Relaxed crystal structures

LiBa4Bi3O12 (Im-3m), relaxed in HSE06:
{"group": "Im-3m", "cell": {"a": 8.479}, "sites": [["Li", "2a", 0, 0, 0], ["Ba", "8c", 0.25, 0.25, 0.25], ["Bi", "6b", 0, 0.5, 0.5], ["O", "12d", 0.25, 0, 0.5], ["O", "12e", 0.2645, 0, 0]]}

Ba2BiTaO6 (R-3), relaxed in HSE06:
{"group": "R-3", "cell": {"a": 6.08, "c": 14.705}, "sites": [["Ba", "6c", 0, 0, 0.2513], ["Bi", "3a", 0, 0, 0], ["Ta", "3b", 0, 0, 0.5], ["O", "18f", 0.2359, 0.3632, 0.0888]]}

Ba2BiTaO6 (R-3), relaxed in r2SCAN:
{"group": "R-3", "cell": {"a": 6.094, "c": 14.717}, "sites": [["Ba", "6c", 0, 0, 0.2511], ["Bi", "3a", 0, 0, 0], ["Ta", "3b", 0, 0, 0.5], ["O", "18f", 0.2348, 0.3633, 0.0888]]}

Ba2BiTaO6 (Fm-3m), relaxed in HSE06:
{"group": "Fm-3m", "cell": {"a": 8.593}, "sites": [["Ba", "8c", 0.25, 0.25, 0.25], ["Bi", "4a", 0, 0, 0], ["Ta", "4b", 0.5, 0.5, 0.5], ["O", "24e", 0.2691, 0, 0]]}

Ra2BiTaO6 (Fm-3m), relaxed in HSE06:
{"group": "Fm-3m", "cell": {"a": 8.659}, "sites": [["Ra", "8c", 0.25, 0.25, 0.25], ["Bi", "4a", 0, 0, 0], ["Ta", "4b", 0.5, 0.5, 0.5], ["O", "24e", 0.2699, 0, 0]]}

Ra2BiTaO6 (R-3), relaxed in HSE06:
{"group": "R-3", "cell": {"a": 6.125, "c": 14.957}, "sites": [["Ra", "6c", 0, 0, 0.2502], ["Bi", "3a", 0, 0, 0], ["Ta", "3b", 0, 0, 0.5], ["O", "18f", 0.2082, 0.3609, 0.0898]]}

BaBi2Ta2O9 (I4/mmm), relaxed in HSE06:
{"group": "I4/mmm", "cell": {"a": 3.926, "c": 24.854}, "sites": [["Ba", "2a", 0, 0, 0], ["Bi", "4e", 0, 0, 0.2017], ["Ta", "4e", 0, 0, 0.4115], ["O", "2b", 0, 0, 0.5], ["O", "4e", 0, 0, 0.3366], ["O", "4d", 0, 0.5, 0.25], ["O", "8g", 0, 0.5, 0.081]]}

Cs2BiTaO6 (Fm-3m), relaxed in HSE06:
{"group": "Fm-3m", "cell": {"a": 8.358}, "sites": [["Cs", "8c", 0.25, 0.25, 0.25], ["Bi", "4a", 0, 0, 0], ["Ta", "4b", 0.5, 0.5, 0.5], ["O", "24e", 0.2587, 0, 0]]}

Ra2BiTaO6 (R-3m), relaxed in HSE06:
{"group": "R-3m", "cell": {"a": 6.117, "c": 30.498}, "sites": [["Ra", "3a", 0, 0, 0], ["Ra", "3b", 0, 0, 0.5], ["Ra", "6c", 0, 0, 0.2536], ["Bi", "6c", 0, 0, 0.1251], ["Ta", "6c", 0, 0, 0.3733], ["O", "9e", 0.5, 0, 0], ["O", "9d", 0.5, 0, 0.5], ["O", "18h", 0.1833, 0.8167, 0.0744]]}

Ra2BiTaO6 (Cm), relaxed in HSE06:
{"group": "Cm", "cell": {"a": 10.597, "b": 6.092, "c": 10.855, "beta": 109.22}, "sites": [["Ra", "2a", 0, 0, 0], ["Ra", "2a", 0.2367, 0, 0.7395], ["Ra", "2a", 0.4852, 0, 0.4612], ["Ra", "2a", 0.7503, 0, 0.2344], ["Bi", "2a", 0.6067, 0, 0.8573], ["Bi", "2a", 0.8594, 0, 0.6131], ["Ta", "2a", 0.1217, 0, 0.3558], ["Ta", "2a", 0.3762, 0, 0.1099], ["O", "2a", 0.0253, 0, 0.4708], ["O", "2a", 0.2575, 0, 0.2206], ["O", "2a", 0.5152, 0, 0.0254], ["O", "2a", 0.6998, 0, 0.6884], ["O", "4b", 0.2437, 0.2271, 0.4462], ["O", "4b", 0.2791, 0.2245, -0.0008], ["O", "4b", 0.466, 0.2492, 0.76], ["O", "4b", 0.5028, 0.2577, 0.2365]]}

Ra2BiTaO6 (C2), relaxed in HSE06:
{"group": "C2", "cell": {"a": 10.573, "b": 6.109, "c": 10.832, "beta": 109.14}, "sites": [["Ra", "2a", 0, 0.0095, 0], ["Ra", "2b", 0, 0.4867, 0.5], ["Ra", "4c", 0.7456, 0.9983, 0.2315], ["Bi", "4c", 0.126, 0.9817, 0.3777], ["Ta", "4c", 0.3759, 0.0081, 0.1228], ["O", "4c", 0.2591, 0.031, 0.2241], ["O", "4c", 0.478, 0.2639, 0.2087], ["O", "4c", 0.4906, 0.8103, 0.2374], ["O", "2a", 0, 0.5104, 0], ["O", "4c", 0.2408, 0.2713, 0.991], ["O", "2b", 0, 0.9416, 0.5], ["O", "4c", 0.2666, 0.1945, 0.5388]]}
